Relaxed structures: P-4m2 InGaAs2(112) [zincblende (110)] on R-3m RbDyO2(0001)

2 cells of InGaAs2(112) on 10 of RbDyO2(0001), with [1-10] along [1-100]; the film is strained by +4.1% and +2.8% in the plane and −1.8% along its normal. The learned potential PET-MAD placed the film on the substrate, for up to three pairs of terminations. DFT then relaxed up to 6 Å on each side of the interface, with the rest of the substrate held and the rest of the film rigid, and the same atoms of each slab alone.

The interface (44 As, 30 Dy, 22 Ga, 22 In, 60 O and 30 Rb atoms), relaxed in r2SCAN+rVV10:
208
Lattice="-5.1997 -3.002 0 8.6661 -15.0101 0 0 0 57.6" pbc="T T F"
Rb 5.07 -15.088 7.223
Rb 3.336 -12.085 7.223
Rb 1.603 -9.083 7.223
Rb -0.13 -6.082 7.223
Rb -1.863 -3.079 7.223
O 6.864 -16.048 9.059
O 5.131 -13.046 9.059
O 3.398 -10.044 9.059
O 1.665 -7.042 9.059
O -0.069 -4.04 9.059
O 3.507 -15.984 9.169
O 1.774 -12.982 9.169
O 0.041 -9.98 9.169
O -1.693 -6.978 9.169
O -3.426 -3.976 9.169
Dy 6.939 -14.003 10.153
Dy 5.206 -11.001 10.153
Dy 3.473 -7.999 10.153
Dy 1.74 -4.997 10.153
Dy 0.006 -1.995 10.153
Dy 5.184 -17.018 10.301
Dy 3.45 -14.016 10.301
Dy 1.717 -11.014 10.301
Dy -0.016 -8.012 10.301
Dy -1.749 -5.01 10.301
O 5.22 -14.995 11.422
O 8.626 -15.031 11.369
O 3.487 -11.993 11.422
O 6.893 -12.029 11.369
O 1.754 -8.991 11.422
O 5.16 -9.027 11.369
O 0.02 -5.989 11.422
O 3.427 -6.024 11.369
O -1.713 -2.987 11.422
O 1.694 -3.022 11.369
Rb 3.466 -16.011 13.468
Rb 1.733 -13.009 13.468
Rb 5.2 -13.009 13.468
Rb 0 -10.007 13.468
Rb 3.466 -10.007 13.468
Rb -1.733 -7.005 13.468
Rb 1.733 -7.005 13.468
Rb -3.466 -4.003 13.468
Rb 0 -4.003 13.468
Rb -1.733 -1.001 13.468
O 3.466 -14.009 15.562
O 6.933 -14.009 15.562
O 1.733 -11.007 15.562
O 5.2 -11.007 15.562
O 0 -8.005 15.562
O 3.466 -8.005 15.562
O -1.733 -5.003 15.562
O 1.733 -5.003 15.562
O -3.466 -2.001 15.562
O 0 -2.001 15.562
Dy 5.2 -15.01 16.706
Dy 3.466 -12.008 16.706
Dy 6.933 -12.008 16.706
Dy 1.733 -9.006 16.706
Dy 5.2 -9.006 16.706
Dy 0 -6.004 16.706
Dy 3.466 -6.004 16.706
Dy -1.733 -3.002 16.706
Dy 1.733 -3.002 16.706
Dy 0 0 16.706
O 3.466 -16.011 17.85
O 1.733 -13.009 17.85
O 5.2 -13.009 17.85
O 0 -10.007 17.85
O 3.466 -10.007 17.85
O -1.733 -7.005 17.85
O 1.733 -7.005 17.85
O -3.466 -4.003 17.85
O 0 -4.003 17.85
O -1.733 -1.001 17.85
Rb 3.466 -14.009 19.944
Rb 6.933 -14.009 19.944
Rb 1.733 -11.007 19.944
Rb 5.2 -11.007 19.944
Rb 0 -8.005 19.944
Rb 3.466 -8.005 19.944
Rb -1.733 -5.003 19.944
Rb 1.733 -5.003 19.944
Rb -3.466 -2.001 19.944
Rb 0 -2.001 19.944
O 1.77 -14.984 22.044
O 5.176 -15.023 21.981
O 3.437 -12.019 21.994
O 1.704 -9.022 22.003
O -3.426 -5.984 22.048
O -0.024 -6.023 21.997
O -5.158 -2.98 22.04
O -1.755 -3.018 21.984
O 0.03 -11.986 22.058
O -1.699 -8.989 22.06
Dy 5.211 -13 23.102
Dy 3.472 -10.002 23.126
Dy 1.74 -7.001 23.127
Dy 0.013 -3.997 23.108
Dy -1.719 -0.993 23.096
Dy 3.459 -16.014 23.25
Dy 1.721 -13.016 23.26
Dy -0.018 -10.017 23.263
Dy -1.744 -7.011 23.265
Dy -3.474 -4.008 23.251
O 6.891 -14.035 24.21
O 5.153 -11.041 24.229
O 1.682 -5.027 24.232
O -0.046 -2.024 24.218
O 3.539 -13.973 24.327
O 1.795 -10.974 24.343
O 0.061 -7.967 24.346
O 3.41 -8.038 24.251
O -1.666 -4.959 24.333
O -3.394 -1.959 24.324
Rb 5.348 -14.932 26.166
Rb 3.584 -11.969 26.197
Rb 1.78 -8.977 26.212
Rb 0.11 -5.912 26.212
Rb -1.614 -2.921 26.172
As 3.935 -15.188 29.444
As -0.377 -7.703 29.418
As 2.106 -11.543 29.559
As -2.22 -4.065 29.56
In -0.143 -10.254 30.105
In -4.477 -2.751 30.077
Ga 1.964 -13.927 30.218
Ga -2.36 -6.45 30.2
In 5.344 -14.552 31.615
As 5.444 -11.87 31.648
In 1.007 -7.051 31.607
As 1.118 -4.374 31.641
Ga 3.149 -10.8 31.693
Ga -1.182 -3.302 31.689
As 3.376 -8.288 31.79
As -0.952 -0.786 31.777
As 1.801 -11.504 33.67
As -2.53 -4.001 33.668
As 4.09 -15.401 33.794
In 1.709 -14.183 33.776
Ga -0.508 -10.427 33.775
As -0.243 -7.895 33.792
In -2.625 -6.68 33.774
Ga -4.841 -2.925 33.769
As 3.331 -8.135 35.717
As -1.002 -0.63 35.717
Ga 5.347 -14.582 35.789
In 3.204 -10.81 35.793
Ga 1.014 -7.077 35.789
In -1.129 -3.305 35.793
As 5.581 -12.046 35.866
As 1.248 -4.541 35.866
As 3.997 -15.293 37.76
Ga 1.68 -14.236 37.832
In -0.462 -10.464 37.836
As -0.336 -7.788 37.76
Ga -2.653 -6.73 37.832
In -4.795 -2.959 37.836
As 1.915 -11.7 37.909
As -2.418 -4.195 37.909
As 5.531 -11.945 39.803
As 1.197 -4.44 39.803
In 5.404 -14.621 39.879
Ga 3.213 -10.887 39.875
In 1.071 -7.115 39.879
Ga -1.12 -3.382 39.875
As 3.448 -8.351 39.951
As -0.885 -0.846 39.951
As 1.864 -11.598 41.845
As -2.469 -4.093 41.845
In 1.737 -14.274 41.921
Ga -0.453 -10.54 41.918
In -2.596 -6.769 41.921
Ga -4.786 -3.035 41.918
As 4.114 -15.51 41.994
As -0.219 -8.005 41.994
As 3.397 -8.25 43.888
As -0.936 -0.745 43.888
Ga 5.413 -14.697 43.96
As 5.648 -12.161 44.037
In 3.271 -10.925 43.964
Ga 1.08 -7.192 43.96
As 1.315 -4.656 44.037
In -1.062 -3.421 43.964
As 4.094 -15.38 45.958
Ga 1.754 -14.349 45.99
In -0.385 -10.552 45.982
As -0.239 -7.875 45.958
Ga -2.579 -6.844 45.99
In -4.718 -3.047 45.982
As 1.993 -11.802 46.086
As -2.34 -4.297 46.086
As 5.582 -12.065 47.976
As 1.249 -4.56 47.976
Ga 3.28 -10.993 48.094
As 3.505 -8.468 48.108
Ga -1.053 -3.488 48.094
As -0.828 -0.963 48.108
In 5.464 -14.744 48.158
In 1.131 -7.239 48.158
Ga -0.022 -10.456 49.577
Ga -4.355 -2.951 49.577
In 2.14 -14.13 49.659
In -2.193 -6.624 49.659
As 2.124 -11.524 50.22
As -2.209 -4.019 50.22
As 4.246 -15.615 50.351
As -0.087 -8.11 50.351

The strained slab of P-4m2 InGaAs2(112) [zincblende (110)] alone (44 As, 22 Ga and 22 In atoms), relaxed in r2SCAN+rVV10:
88
Lattice="-5.1997 -3.002 0 8.6661 -15.0101 0 0 0 34.56" pbc="T T F"
As 3.975 -15.163 6.817
As -0.356 -7.658 6.816
As 2.136 -11.531 6.947
As -2.198 -4.029 6.949
In -0.104 -10.213 7.503
In -4.437 -2.708 7.504
Ga 1.996 -13.916 7.612
Ga -2.335 -6.413 7.611
In 5.352 -14.535 8.998
In 1.02 -7.03 8.997
As 5.459 -11.856 9.051
Ga 3.159 -10.788 9.077
As 1.126 -4.351 9.051
Ga -1.174 -3.283 9.078
As 3.394 -8.268 9.184
As -0.939 -0.763 9.184
As 1.809 -11.488 11.077
As -2.524 -3.984 11.077
As 4.101 -15.386 11.195
In 1.711 -14.172 11.173
Ga -0.506 -10.418 11.166
As -0.232 -7.88 11.195
In -2.622 -6.667 11.173
Ga -4.84 -2.913 11.166
As 3.334 -8.125 13.12
As -0.999 -0.62 13.12
Ga 5.35 -14.572 13.193
In 3.207 -10.8 13.197
Ga 1.017 -7.067 13.193
In -1.126 -3.296 13.197
As 5.584 -12.036 13.269
As 1.251 -4.531 13.269
As 4.001 -15.283 15.163
Ga 1.684 -14.226 15.236
In -0.459 -10.454 15.239
As -0.333 -7.778 15.163
Ga -2.65 -6.721 15.236
In -4.792 -2.949 15.239
As 1.918 -11.69 15.312
As -2.415 -4.185 15.312
As 5.534 -11.935 17.206
As 1.201 -4.43 17.206
In 5.407 -14.611 17.282
Ga 3.217 -10.877 17.278
In 1.074 -7.105 17.282
Ga -1.116 -3.372 17.278
As 3.451 -8.341 17.355
As -0.882 -0.836 17.355
As 1.867 -11.588 19.249
As -2.466 -4.083 19.249
In 1.741 -14.264 19.325
Ga -0.45 -10.53 19.321
In -2.592 -6.759 19.325
Ga -4.783 -3.025 19.321
As 4.118 -15.5 19.398
As -0.216 -7.995 19.398
As 3.4 -8.24 21.292
As -0.933 -0.735 21.292
Ga 5.416 -14.687 21.364
As 5.651 -12.151 21.44
In 3.274 -10.915 21.368
Ga 1.083 -7.182 21.364
As 1.318 -4.646 21.44
In -1.059 -3.41 21.368
As 4.097 -15.37 23.362
Ga 1.758 -14.339 23.394
In -0.382 -10.542 23.386
As -0.236 -7.865 23.362
Ga -2.576 -6.834 23.394
In -4.715 -3.037 23.386
As 1.996 -11.792 23.489
As -2.337 -4.287 23.489
As 5.585 -12.055 25.379
As 1.252 -4.55 25.379
Ga 3.283 -10.983 25.497
As 3.508 -8.458 25.512
Ga -1.05 -3.478 25.497
As -0.825 -0.953 25.512
In 5.467 -14.734 25.562
In 1.134 -7.229 25.562
Ga -0.019 -10.446 26.98
Ga -4.352 -2.941 26.98
In 2.144 -14.12 27.062
In -2.19 -6.614 27.062
As 2.127 -11.514 27.623
As -2.206 -4.009 27.623
As 4.249 -15.605 27.754
As -0.084 -8.1 27.754
